LaIrC2 (Cmcm)

This crystal was built from LaRuC2 (Cmcm; itself a constructed crystal) by replacing Ru by Ir.

The geometry is from r2SCAN (our DFT code, 500 eV cutoff) under symmetry constraints. Values from PBEsol (our DFT code) and the machine-learned potential PET-OMat-S follow a separate relaxation.

Computing times, on virtual CPUs of a shared AMD EPYC server
Method | k-points | One run
r2SCAN (our DFT code) | 9×9×7 | 66 s on 1 CPU
r2SCAN (VASP) | 9×9×7 | not given
PBEsol (our DFT code) | 9×9×7 | 38 s on 1 CPU
SCAN (VASP) | 9×9×7 | not given
rMS-RPBEl (VASP) | 9×9×7 | not given
HISS (our DFT code) | 5×5×4 | 91 s on 2 CPUs
HSE06 (VASP) | 5×5×4 | not given
PET-OMat-S | n/a | under 1 s on 1 CPU
One run is the wall time to compute the 8-atom cell from scratch, at fixed geometry with those k-points, plus any analysis of its bands, orbitals and charges, which differs between methods.

The formation energy's elemental references include diamond-cubic C.

The crystal is orthorhombic (Cmcm). Its primitive cell in extended XYZ format, in Å:
8
Lattice="2.1422 -4.9979 0 2.1422 4.9979 0 0 0 5.4122" pbc="T T T"
C 2.835 0.795 1.353
C 1.45 -0.795 4.059
C 2.835 -0.795 4.059
C 1.45 0.795 1.353
Ir 0 0 0
Ir 0 0 2.706
La 2.142 -1.819 1.353
La 2.142 1.819 4.059

Property | Method and value
Formation energy (eV/atom) | r2SCAN gives −0.447, PBEsol gives −0.338, PET-OMat-S gives −0.294
Volume per atom (Å³) | r2SCAN gives 14.49, PBEsol gives 14.12, PET-OMat-S gives 14.64
Bulk modulus (GPa) | PBEsol gives 183, PET-OMat-S gives 157
Shear modulus (GPa) | PBEsol gives 97, PET-OMat-S gives 75
Debye temperature from elasticity (K) | PBEsol gives 418, PET-OMat-S gives 370
Highest TO phonon at Γ (cm⁻¹) | PBEsol gives 1292, PET-OMat-S gives 1268

It has no band gap in r2SCAN. All-electron WC in the program Elk has no result, as it failed a test of convergence.

At 0 K, PBEsol finds no imaginary vibration at the zone centre.